Relaxed structures: amorphous SiO2/HfO2 with an oxide layer of 75% Sn and 25% B

Each slab has the added oxide between SiO2 below and HfO2 above. Learned potentials melted, quenched and relaxed it. DFT then relaxed only its middle, for up to 12 steps.

A slab (B2Hf24O111Si24Sn6), relaxed in r2SCAN:
167
Lattice="10.5 0 0 0 10.5 0 0 0 29" pbc="T T F"
O 0.461 9.756 5.09
O 0.655 1.933 5.195
O 9.621 7.134 5.285
O 3.019 0.403 5.522
O 9.746 4.379 5.589
Si 1.363 0.512 5.699
Si 9.87 8.713 5.783
O 8.379 9.39 5.773
Si 10.28 2.947 6.18
Si 9.252 5.818 6.233
O 5.738 10.232 6.202
O 7.651 5.815 6.638
O 3.642 8.702 6.641
Si 4.124 10.233 6.58
O 8.962 2.128 6.718
O 4.944 6.432 6.716
Si 7.14 9.61 6.83
O 2.16 6.698 7.179
O 0.056 8.493 7.236
O 1.25 0.537 7.315
Si 6.43 6.566 7.431
Si 3.674 7.267 7.351
O 0.745 3.134 7.495
O 6.796 8.162 7.494
O 10.139 5.967 7.589
Si 0.728 7.141 7.832
O 7.773 0.113 7.944
O 4.055 0.388 8.073
Si 8.644 1.46 8.17
Si 0.999 1.764 8.352
O 3.961 7.389 8.946
O 10.039 1.365 8.998
O 7.662 2.477 9.016
O 6.143 5.999 8.952
O 2.088 9.468 9.145
Si 3.069 0.233 9.336
O 2.196 1.632 9.429
O 0.86 7.206 9.423
Si 1.442 8.469 10.229
Si 6.803 2.492 10.392
O 6.067 1.068 10.514
O 5.598 3.609 10.467
Sn 6.855 6.872 10.629
Si 3.942 7.223 10.559
O 8.406 7.998 10.743
O 3.873 10.309 10.654
O 0.25 9.274 10.898
O 4.064 5.658 10.96
O 5.308 7.922 11.101
O 2.601 7.87 11.201
Si 4.981 0.538 11.588
Si 4.973 4.523 11.647
Si 9.316 9.078 11.62
O 7.699 2.819 11.69
O 8.669 0.026 11.756
O 6.439 5.38 12.157
O 4.048 1.652 12.273
O 5.707 10.203 12.735
O 10.319 2.592 12.805
Sn 8.608 1.613 12.927
O 4.189 3.916 12.886
O 9.745 8.448 13.02
B 3.827 2.574 13.328
O 8.68 6.117 13.345
Sn 2.033 0.008 13.698
O 2.319 2.307 13.69
Si 7.239 5.469 13.713
Si 0.892 3.11 13.918
O 1.324 4.66 13.89
Si 9.484 7.336 14.151
O 7.605 1.061 14.48
O 4.572 2.218 14.521
O 7.38 4.012 14.49
Sn 5.715 0.289 14.633
O 6.408 6.513 14.554
O 2.99 6.913 14.559
O 0.376 6.844 14.731
O 3.675 10.014 14.764
Si 1.716 5.949 14.861
O 0.125 2.543 15.279
O 8.676 8.089 15.307
O 5.84 8.964 15.5
O 0.861 0.078 15.926
Hf 3.827 8.239 15.875
Si 7.333 4.184 16.168
O 1.951 5.33 16.318
O 8.241 5.565 16.29
Hf 7.063 7.54 16.279
O 5.57 1.027 16.481
Si 0.805 1.661 16.469
Sn 4.23 2.584 16.505
O 5.724 4.137 16.546
O 1.934 8.55 16.537
O 2.27 2.245 16.552
O 5.128 6.809 16.712
B 0.972 9.424 16.775
O 7.932 3.502 17.545
O 4.203 9.096 17.835
O 0.058 9.296 17.81
O 10.438 1.485 17.858
O 7.389 9.044 17.901
O 3.648 4.03 17.983
O 0.184 4.039 18.123
O 0.089 6.571 18.143
O 3.993 1.446 18.246
Sn 9.017 5.244 18.333
Hf 1.813 5.281 18.292
Hf 5.183 5.475 18.283
O 7.184 6.385 18.276
Hf 5.516 0.107 18.404
O 7.314 1.097 18.378
O 3.47 6.574 18.439
Hf 8.975 10.484 18.494
O 5.654 3.859 19.545
Hf 0.229 7.939 19.635
Hf 0.245 2.687 19.655
Hf 3.733 2.714 19.724
Hf 7.28 2.673 19.652
Hf 7.241 7.896 19.707
Hf 3.8 8.14 19.661
O 1.989 8.964 19.815
O 1.983 3.896 19.911
O 8.906 3.874 19.91
O 9.004 9.124 19.929
O 5.601 9.186 19.938
O 9.136 1.305 20.11
O 1.967 1.47 20.124
O 1.756 6.507 20.141
O 5.442 6.632 20.084
O 8.961 6.598 20.122
O 5.495 1.368 20.182
O 0.233 2.506 21.799
O 3.73 2.507 21.796
O 7.232 2.508 21.796
O 0.236 7.759 21.792
O 3.733 7.758 21.794
O 7.236 7.759 21.793
O 0.23 5.231 21.993
O 3.733 5.231 21.992
O 7.231 5.231 21.991
O 0.232 10.479 21.992
O 3.732 10.48 21.989
O 7.235 10.483 21.99
Hf 1.982 1.095 22.28
Hf 5.484 1.095 22.278
Hf 8.984 1.096 22.282
Hf 1.982 6.345 22.276
Hf 5.482 6.346 22.277
Hf 8.98 6.345 22.279
Hf 0.231 3.759 23.383
Hf 3.732 3.758 23.381
Hf 7.23 3.758 23.381
Hf 0.233 9.006 23.38
Hf 3.732 9.009 23.378
Hf 7.234 9.009 23.378
O 1.982 7.713 23.747
O 5.485 7.714 23.749
O 8.983 7.713 23.75
O 1.982 2.463 23.753
O 5.482 2.462 23.751
O 8.984 2.464 23.753
O 1.982 4.904 23.804
O 5.482 4.904 23.805
O 8.979 4.904 23.807
O 1.983 10.154 23.806
O 5.482 10.155 23.803
O 8.982 10.155 23.808

A slab (B2Hf24O111Si24Sn6), relaxed in r2SCAN:
167
Lattice="10.5 0 0 0 10.5 0 0 0 29" pbc="T T F"
O 3.448 8.718 5.062
O 0.634 7.739 5.217
O 6.03 9.548 5.192
O 8.596 8.468 5.55
O 4.009 0.845 5.658
O 7.993 0.663 5.823
Si 2.166 7.961 5.788
Si 4.506 9.771 5.773
O 9.42 3.087 5.942
O 9.349 5.873 6.033
O 2.666 6.396 6.014
Si 7.485 9.611 5.965
O 3.148 3.468 6.126
Si 9.773 7.464 6.106
O 10.472 0.589 6.208
Si 9.185 1.55 6.501
Si 3.411 1.947 6.721
Si 9.834 4.478 6.747
Si 2.521 4.906 6.722
O 0.948 4.583 6.896
O 1.863 9.152 6.902
Si 1.078 0.036 7.263
O 2.069 1.305 7.379
O 4.611 9.432 7.371
O 7.209 9.273 7.527
O 10.144 7.732 7.683
O 4.399 2.02 8.018
O 8.902 1.745 8.102
O 3.348 5.159 8.079
O 9.188 4.302 8.236
Si 5.838 8.989 8.325
O 0.243 10.16 8.603
O 5.655 7.423 8.714
O 5.864 4.515 8.769
Si 5.046 3.068 9.074
Si 10.33 8.602 9.052
Si 9.373 2.94 9.164
Si 5.829 6.019 9.492
Si 3.284 5.01 9.717
O 5.767 9.846 9.663
O 6.071 2.09 9.785
O 8.887 8.433 9.843
O 0.361 2.987 9.891
O 3.81 3.499 10.034
O 1.031 8.079 9.966
O 1.821 5.131 10.347
O 7.235 6.24 10.291
O 4.432 5.971 10.356
O 8.431 2.78 10.469
Si 8.011 7.563 10.892
Si 7.094 2.069 11
Si 0.942 3.976 11.088
Si 6.129 9.856 11.222
O 7.201 0.547 11.498
O 6.888 8.48 11.604
O 10.129 4.68 11.713
O 4.733 10.007 12.028
O 8.968 7.004 12.068
O 6.425 2.896 12.216
O 1.803 3.355 12.346
Si 9.146 5.522 12.639
B 6.603 4.059 12.85
O 7.755 4.747 12.814
O 2.206 6.106 13.431
O 5.523 4.527 13.579
Si 4.325 9.668 13.555
O 4.489 8.039 13.779
Sn 2.714 4.243 13.914
O 2.849 10.042 14.073
O 9.737 5.621 14.159
O 0.285 8.713 14.547
O 5.487 10.367 14.455
B 5.65 5.328 14.689
O 8.322 10.363 14.73
Sn 0.925 6.662 14.859
O 3.692 2.883 14.982
Sn 10.038 3.519 15.076
O 4.375 5.75 15.123
Si 4.111 7.378 15.195
O 6.79 5.659 15.286
Si 9.438 9.339 15.291
O 1.319 4.535 15.372
O 2.595 7.718 15.716
O 8.245 8.158 15.669
Sn 6.701 9.54 15.701
Hf 1.841 9.901 15.809
O 1.641 1.44 15.854
Si 3.146 1.936 16.195
O 5.216 7.961 16.266
O 10.244 7 16.439
O 10.284 10.208 16.415
O 3.757 0.414 16.535
O 9.22 4.431 16.697
Hf 8.092 6.309 16.694
O 6.696 10.221 17.54
O 3.587 2.605 17.656
O 1.608 9.121 17.934
O 6.541 5.349 18.01
O 7.193 7.672 18.063
O 8.947 2.127 18.163
O 0.882 2.348 18.243
O 6.132 2.328 18.235
O 1.155 5.597 18.248
O 3.941 5.713 18.153
Hf 4.986 0.6 18.307
Sn 0.186 7.487 18.33
Hf 5.093 7.355 18.389
Hf 10.133 0.528 18.472
Hf 5.021 4.008 18.531
Sn 10.153 4.02 18.514
O 9.18 6.043 18.533
O 9.43 9.045 18.543
O 4.342 9.181 18.548
Hf 7.663 9.128 19.634
O 3.46 0.683 19.698
Hf 7.573 2.158 19.683
Hf 2.219 2.279 19.726
Hf 2.603 9.234 19.741
Hf 2.464 5.671 19.75
Hf 7.596 5.796 19.81
O 8.692 0.425 19.93
O 3.496 3.882 19.918
O 8.646 3.971 19.886
O 3.511 7.402 19.941
O 0.96 0.441 20.077
O 6.172 0.4 20.084
O 1.041 7.548 20.131
O 0.923 3.991 20.215
O 6.14 4.044 20.212
O 6.084 7.402 20.189
O 8.589 7.504 20.421
O 2.053 2.226 21.835
O 7.303 2.216 21.836
O 2.055 5.714 21.83
O 7.305 5.718 21.833
O 2.055 9.217 21.834
O 7.306 9.212 21.835
O 4.778 2.215 22.029
O 10.026 2.22 22.026
O 4.78 5.715 22.026
O 10.029 5.718 22.023
O 4.779 9.214 22.026
O 10.031 9.22 22.029
Hf 0.643 0.471 22.319
Hf 5.894 0.464 22.32
Hf 0.646 3.969 22.316
Hf 5.895 3.966 22.319
Hf 0.646 7.466 22.314
Hf 5.898 7.464 22.319
Hf 3.309 2.217 23.417
Hf 8.56 2.217 23.419
Hf 3.31 5.714 23.415
Hf 8.563 5.715 23.416
Hf 3.311 9.214 23.417
Hf 8.561 9.215 23.418
O 2.017 0.472 23.788
O 4.457 0.463 23.842
O 7.266 0.466 23.789
O 9.707 0.468 23.844
O 2.018 3.972 23.792
O 4.46 3.965 23.843
O 7.269 3.969 23.789
O 9.71 3.967 23.842
O 2.019 7.466 23.786
O 4.459 7.464 23.843
O 7.27 7.467 23.793
O 9.711 7.465 23.839

A slab (B2Hf24O111Si24Sn6), relaxed in r2SCAN:
167
Lattice="10.5 0 0 0 10.5 0 0 0 29" pbc="T T F"
O 0.962 0.732 5.234
O 6.463 9.793 5.18
O 8.982 10.395 5.241
O 8.366 7.775 5.418
O 3.79 0.089 5.462
O 9.45 2.54 5.482
O 7.145 3.904 5.561
Si 9.97 1.032 5.841
O 9.337 5.275 5.791
Si 7.912 9.303 5.759
O 4.889 5.607 5.864
O 4.597 8.189 5.908
Si 5.062 9.721 6.018
Si 2.286 0.317 6.098
O 4.737 3.018 6.104
Si 8.681 3.822 6.129
Si 5.747 4.28 6.296
Si 9.066 6.73 6.473
Si 4.341 6.861 6.769
O 0.046 7.358 6.803
O 1.889 9.407 6.809
O 2.49 1.681 6.971
O 2.732 6.909 7.114
Si 3.699 2.698 7.294
Si 1.471 7.931 7.367
O 7.829 9.237 7.393
O 9.979 0.842 7.457
O 5.452 10.163 7.557
O 8.748 3.639 7.749
O 8.011 6.479 7.733
O 3.157 4.156 7.834
O 6.177 4.528 7.847
O 5.326 6.929 8.079
Si 6.807 9.943 8.447
O 4.516 2.015 8.513
O 0.675 4.201 8.473
Si 6.609 5.971 8.453
O 7.74 0.659 8.998
Si 9.391 0.781 8.989
O 1.305 7.897 8.979
Si 9.725 3.734 9.06
Si 2.169 4.21 9.119
O 9.715 2.221 9.682
O 6.047 9.256 9.704
O 3.544 0.082 9.909
Si 3.76 1.714 9.907
O 2.404 5.597 9.94
O 3.764 7.924 9.923
O 9.989 10.09 9.905
O 2.506 2.807 9.957
O 6.756 6.101 10.031
Si 2.316 7.219 10.087
O 9.381 4.757 10.254
Si 4.516 9.303 10.274
O 4.715 1.961 11.168
O 9.298 7.258 11.214
Sn 10.498 8.782 11.303
O 5.368 4.483 11.442
O 1.679 7.775 11.451
Si 6.403 5.72 11.568
Si 9.321 5.668 11.639
O 4.715 9.336 11.898
O 6.96 10.211 11.972
Si 5.059 3.126 12.24
O 7.829 5.346 12.247
O 5.686 6.882 12.419
B 5.88 9.59 12.581
Sn 7.725 1.327 12.667
O 10.478 5.329 12.701
O 6.412 2.67 12.985
O 0.225 9.769 12.953
O 9.391 2.154 13.171
O 3.894 3.309 13.297
O 2.802 6.096 13.442
Sn 4.284 7.353 13.709
O 5.856 9.171 13.87
O 2.676 1.193 14.246
Hf 1.219 5.334 14.319
O 2.923 8.727 14.393
Hf 1.366 10.303 14.512
O 7.86 0.826 14.645
Si 3.259 2.657 14.658
Si 9.241 1.851 14.826
O 2.009 3.661 14.969
O 0.009 1.038 15.289
O 8.76 3.159 15.581
O 9.937 5.362 15.636
O 4.621 6.79 15.65
Sn 6.663 9.942 15.602
O 4.441 2.486 15.741
O 8.102 8.634 15.719
O 1.63 6.567 15.975
Si 8.472 4.658 16.259
O 7.673 6.272 16.279
Hf 2.951 8.075 16.322
O 4.835 9.505 16.31
O 1.397 9.479 16.414
O 6.772 4.201 16.623
B 7.982 7.676 16.723
O 6.69 0.661 17.27
Hf 5.809 5.945 17.278
Sn 5.525 2.562 17.413
Hf 0.248 6.046 17.499
O 6.778 7.956 17.65
O 9.182 7.689 17.667
O 9.135 4.63 17.798
O 9.425 0.495 17.907
O 4.558 4.359 17.957
O 4.051 7.866 18.05
O 4.353 0.979 18.193
Sn 0.145 9.489 18.175
Hf 5.318 9.657 18.31
O 1.201 7.706 18.359
O 1.564 5.131 18.496
O 6.932 2.657 18.918
O 1.853 2.611 19.116
O 6.811 5.883 19.104
Hf 8.125 0.936 19.3
O 1.741 9.928 19.292
Hf 3.068 4.249 19.45
Hf 8.142 4.305 19.549
Hf 8.015 7.761 19.508
O 6.93 9.692 19.547
Hf 2.883 1.106 19.581
Hf 2.794 7.924 19.63
O 9.442 9.3 19.914
O 9.184 2.579 20.039
O 9.252 6.125 20.01
O 4.122 9.501 20.015
O 4.195 2.644 20.134
O 3.732 6.152 20.057
O 8.125 7.842 21.65
O 2.87 0.843 21.666
O 8.123 0.848 21.652
O 2.871 4.332 21.673
O 8.123 4.344 21.652
O 2.873 7.83 21.666
O 5.394 0.844 21.85
O 5.397 7.841 21.846
O 0.148 0.845 21.862
O 0.148 4.343 21.865
O 5.396 4.342 21.855
O 0.151 7.845 21.857
Hf 9.532 2.595 22.144
Hf 9.534 6.095 22.14
Hf 4.28 9.591 22.143
Hf 9.535 9.594 22.141
Hf 4.276 2.592 22.152
Hf 4.278 6.09 22.151
Hf 6.864 0.845 23.235
Hf 6.867 4.345 23.237
Hf 6.867 7.844 23.232
Hf 1.616 0.84 23.253
Hf 1.614 4.339 23.257
Hf 1.615 7.84 23.251
O 2.907 2.585 23.63
O 8.154 2.598 23.609
O 2.906 6.089 23.625
O 8.155 6.098 23.604
O 2.907 9.586 23.614
O 8.154 9.595 23.602
O 0.463 2.592 23.681
O 5.715 2.594 23.671
O 0.463 6.095 23.677
O 5.716 6.098 23.671
O 0.464 9.592 23.678
O 5.715 9.594 23.665

A slab (B2Hf24O111Si24Sn6), relaxed in r2SCAN:
167
Lattice="10.5 0 0 0 10.5 0 0 0 29" pbc="T T F"
O 3.967 4.629 5.048
O 3.258 1.998 5.284
O 1.226 3.705 5.34
O 4.621 7.228 5.381
Si 2.859 3.557 5.643
O 6.643 5.344 5.711
Si 5.016 5.669 5.795
O 6.356 9.007 6.046
O 9.648 1.973 6.112
O 9.304 4.615 6.091
O 8.404 7.239 6.149
O 3.869 9.921 6.1
Si 10.417 3.417 6.322
Si 4.815 8.59 6.315
O 8.76 9.915 6.273
Si 3.644 0.997 6.53
Si 8.084 5.656 6.476
Si 7.81 8.662 6.678
Si 8.967 0.831 7.06
O 5.014 1.647 7.119
O 2.965 3.715 7.255
O 4.716 5.544 7.373
O 7.546 1.38 7.619
O 2.458 1.23 7.672
O 0.539 3.223 7.841
O 4.599 8.04 7.845
O 2.336 6.853 8.028
O 8.011 5.58 8.104
Si 2.073 2.758 8.207
Si 6.07 1.26 8.266
Si 3.93 6.607 8.271
O 7.625 8.585 8.311
O 9.85 0.458 8.355
O 5.637 10.237 8.634
O 10.43 6.488 8.829
O 0.984 8.976 8.92
Si 1.233 7.396 9.082
Si 9.062 5.795 9.277
Si 6.606 9.181 9.498
Si 0.178 10.233 9.541
O 5.809 2.067 9.607
O 2.556 3.2 9.668
O 4.064 6.139 9.805
O 9.502 4.381 9.914
O 1.028 0.975 10.192
O 8.21 6.588 10.374
O 5.628 8.255 10.402
O 1.771 7.203 10.594
O 7.537 9.774 10.733
O 9.974 9.626 10.867
O 7.293 3.481 10.989
Si 5.954 2.59 11.109
Si 3.101 6.442 11.09
Si 2.992 3.54 11.183
Si 8.848 3.772 11.238
O 4.569 3.335 11.448
Si 0.732 1.691 11.619
O 9.808 2.536 11.613
O 2.646 5.024 11.686
Si 8.705 9.375 11.838
Si 8.012 6.509 11.975
Si 5.429 7.873 11.993
O 2.015 2.6 12.058
O 3.917 7.317 12.155
O 6.136 1.461 12.287
O 6.44 6.613 12.284
O 8.763 5.043 12.371
O 8.752 7.853 12.445
O 0.676 0.737 12.89
O 5.688 9.1 12.997
O 8.724 10.193 13.231
B 6.84 1.713 13.441
O 7.505 2.866 13.531
O 0.111 3.781 14.129
O 6.899 0.748 14.469
Sn 8.668 4.099 14.455
Hf 0.773 1.739 14.566
Sn 5.017 10.092 14.567
O 4.263 1.418 14.689
O 7.575 5.692 14.691
O 3.273 9.071 14.654
Si 8.466 0.136 14.8
O 1.587 6.384 14.963
O 9.399 1.438 15.078
O 1.754 0.309 15.453
O 2.053 3.092 15.525
B 2.283 9.58 15.467
O 4.954 6.839 15.561
O 5.547 3.821 15.787
Hf 0.919 4.815 15.837
Sn 3.957 2.783 16.055
Sn 3.091 7.03 16.104
O 8.568 9.666 16.063
Sn 6.302 5.584 16.182
O 9.413 4.262 16.266
O 5.596 9.614 16.331
O 1.903 8.697 16.446
O 2.82 5.071 16.928
O 7.5 5.622 17.737
O 0.4 5.289 17.939
O 3.478 2.605 17.973
O 7.492 2.786 17.983
O 3.673 7.705 17.996
O 0.21 10.498 18.049
O 0.09 7.977 18.135
Hf 9.006 9.264 18.097
O 0.289 2.816 18.222
O 7.159 8.277 18.208
Hf 5.29 9.215 18.201
O 3.544 10.34 18.197
Hf 8.962 4.064 18.277
Hf 1.808 9.347 18.505
Hf 1.967 3.989 18.572
O 5.703 0.36 19.249
O 8.653 0.326 19.36
O 5.429 5.663 19.401
Hf 0.065 1.354 19.601
Hf 3.753 1.374 19.635
Hf 7.12 1.767 19.615
Hf 0.144 6.667 19.622
Hf 7.172 6.716 19.559
O 8.931 5.518 19.745
O 2.125 5.539 19.809
Sn 3.789 6.685 19.76
O 1.852 0.331 19.929
O 2.086 2.79 20.15
O 8.984 2.811 20.113
O 1.947 8.038 20.078
O 5.327 8.133 20.095
O 8.983 8.051 20.064
O 5.35 2.679 20.163
O 0.188 1.625 21.76
O 3.693 1.626 21.764
O 7.189 1.627 21.763
O 0.191 6.875 21.76
O 3.692 6.876 21.763
O 7.186 6.876 21.765
O 0.192 4.151 21.955
O 3.693 4.153 21.956
O 7.187 4.154 21.957
O 0.19 9.402 21.955
O 3.693 9.402 21.956
O 7.188 9.404 21.954
Hf 1.943 3.037 22.243
Hf 5.44 3.035 22.247
Hf 8.939 3.037 22.244
Hf 1.941 8.288 22.241
Hf 5.441 8.285 22.245
Hf 8.94 8.288 22.244
Hf 0.191 0.375 23.344
Hf 3.693 0.372 23.347
Hf 7.191 0.373 23.347
Hf 0.192 5.622 23.343
Hf 3.692 5.622 23.346
Hf 7.189 5.622 23.348
O 1.937 1.668 23.717
O 5.444 1.666 23.723
O 8.943 1.667 23.719
O 1.938 6.916 23.713
O 5.441 6.915 23.721
O 8.942 6.914 23.714
O 1.944 4.474 23.77
O 5.439 4.472 23.778
O 8.94 4.473 23.77
O 1.943 9.727 23.768
O 5.441 9.723 23.774
O 8.94 9.725 23.77

A slab (B2Hf24O111Si24Sn6), relaxed in r2SCAN:
167
Lattice="10.5 0 0 0 10.5 0 0 0 29" pbc="T T F"
O 2.502 4.258 5.004
O 5.231 5.897 5.226
O 10.445 3.09 5.422
Si 3.899 4.96 5.653
O 7.493 2.953 5.847
O 7.966 6.501 5.882
Si 1.437 3.488 6.017
O 4.702 3.563 5.981
Si 9.06 3.06 6.362
Si 6.396 6.218 6.37
O 0.376 6.528 6.395
O 3.147 6.063 6.626
O 2.119 2.193 6.681
Si 6.14 3.351 6.73
Si 9.309 6.097 6.765
O 9.16 4.525 7.007
O 5.918 7.503 7.225
O 6.425 4.864 7.307
Si 1.668 5.991 7.316
O 9.197 1.808 7.396
O 1.319 4.409 7.376
O 5.834 2.175 7.799
O 3.481 0.656 8.045
O 5.696 10.062 7.964
Si 2.323 1.757 8.233
O 9.209 6.753 8.214
Si 6.169 8.598 8.385
Si 5.029 0.92 8.464
O 7.749 8.847 8.576
O 0.892 1.212 8.755
O 1.892 6.64 8.796
Si 9.854 1.72 8.878
O 2.983 2.883 9.159
Si 8.981 8.014 9.182
O 10.495 8.624 9.282
O 8.52 1.163 9.755
O 10.234 3.017 9.818
Si 1.241 7.719 9.879
O 5.777 8.037 9.877
O 5.66 1.046 9.955
O 2.509 8.65 10.275
O 6.904 3.279 10.368
Si 7.117 1.653 10.488
O 4.451 4.56 10.486
Si 3.28 3.447 10.652
O 8.388 7.664 10.652
O 6.683 5.81 10.928
Si 6.813 7.404 10.977
Si 5.964 4.402 11.063
O 1.828 3.984 11.173
O 0.552 7.049 11.201
Si 0.5 3.035 11.253
O 3.872 2.325 11.607
Si 3.135 8.951 11.749
O 1.086 1.601 11.804
O 4.432 9.872 11.809
O 6.96 1.208 12.037
O 9.841 3.476 12.271
O 3.461 7.496 12.417
O 6.558 7.984 12.463
O 1.895 9.677 12.541
Sn 5.026 1.082 12.576
O 5.846 4.075 12.667
Si 0.181 6.834 12.782
Si 1.656 0.707 13.028
O 9.429 5.843 13.143
O 1.453 5.943 13.276
Si 9.519 4.288 13.617
Si 2.842 6.641 13.638
B 6.802 7.546 13.724
O 0.02 8.134 13.712
O 3.096 1.054 13.752
Si 6.502 4.657 14.008
O 6.627 6.231 14.08
O 0.546 0.628 14.229
O 7.981 3.914 14.16
O 3.823 5.538 14.249
O 5.535 1.539 14.464
O 0.056 3.791 14.74
O 7.184 8.417 14.697
O 2.475 7.755 14.809
Hf 0.811 9.183 15.256
O 5.821 4.029 15.38
Hf 3.884 1.028 15.744
O 4.231 9.621 15.672
Sn 7.071 2.428 15.847
O 2.666 2.784 15.799
O 8.925 1.84 15.926
Hf 0.368 2.206 15.876
Hf 3.67 4.486 15.955
O 8.634 5.917 16.342
Sn 8.147 7.813 16.29
O 9.708 8.966 16.276
O 1.518 0.518 16.443
Sn 3.626 7.886 16.459
O 2.154 5.531 16.619
O 5.755 1.342 16.839
O 4.813 6.267 16.835
O 1.84 8.597 17.138
O 0.193 3.335 17.787
O 7.373 3.509 17.79
O 7.05 8.655 17.775
O 3.658 0.818 17.999
O 4.114 3.812 17.969
Sn 8.953 4.892 18.068
O 4.381 8.783 18.089
Hf 5.707 10.403 18.275
Hf 1.75 10.297 18.38
Sn 1.614 5.221 18.474
O 7.714 0.631 18.61
Hf 5.473 5.356 18.631
O 10.296 0.439 18.704
O 10.401 6.08 18.716
O 7.472 6.081 18.796
O 3.229 6.217 19.087
B 8.934 0.2 19.376
Hf 3.776 2.472 19.488
O 1.996 1.442 19.707
O 5.5 1.415 19.696
Hf 0.188 2.345 19.714
Hf 7.314 2.42 19.685
Hf 7.271 7.924 19.689
Hf 3.812 7.944 19.777
O 9.018 3.834 19.929
O 1.949 3.908 19.967
O 5.52 6.789 19.988
O 2.238 9.197 20.032
O 8.778 9.39 19.988
O 5.612 3.922 20.084
O 5.697 9.278 20.11
O 8.991 1.334 20.352
O 0.309 2.798 21.766
O 3.807 2.798 21.767
O 7.309 2.8 21.765
O 0.31 8.048 21.768
O 3.808 8.048 21.769
O 7.312 8.049 21.768
O 0.313 0.074 21.962
O 3.813 0.074 21.962
O 7.313 0.075 21.96
O 0.315 5.325 21.963
O 3.814 5.324 21.962
O 7.314 5.327 21.96
Hf 5.564 4.211 22.25
Hf 2.063 4.21 22.252
Hf 9.064 4.212 22.25
Hf 2.062 9.46 22.254
Hf 5.563 9.462 22.252
Hf 9.063 9.461 22.253
Hf 7.314 1.548 23.349
Hf 0.314 1.547 23.35
Hf 3.814 1.547 23.351
Hf 0.315 6.796 23.353
Hf 3.815 6.795 23.353
Hf 7.315 6.796 23.352
O 2.06 2.84 23.725
O 5.561 2.841 23.721
O 9.061 2.841 23.722
O 2.06 8.09 23.728
O 5.561 8.091 23.724
O 9.063 8.091 23.726
O 2.064 0.399 23.776
O 5.565 0.4 23.775
O 9.063 0.399 23.776
O 2.066 5.648 23.777
O 5.566 5.649 23.776
O 9.065 5.65 23.776
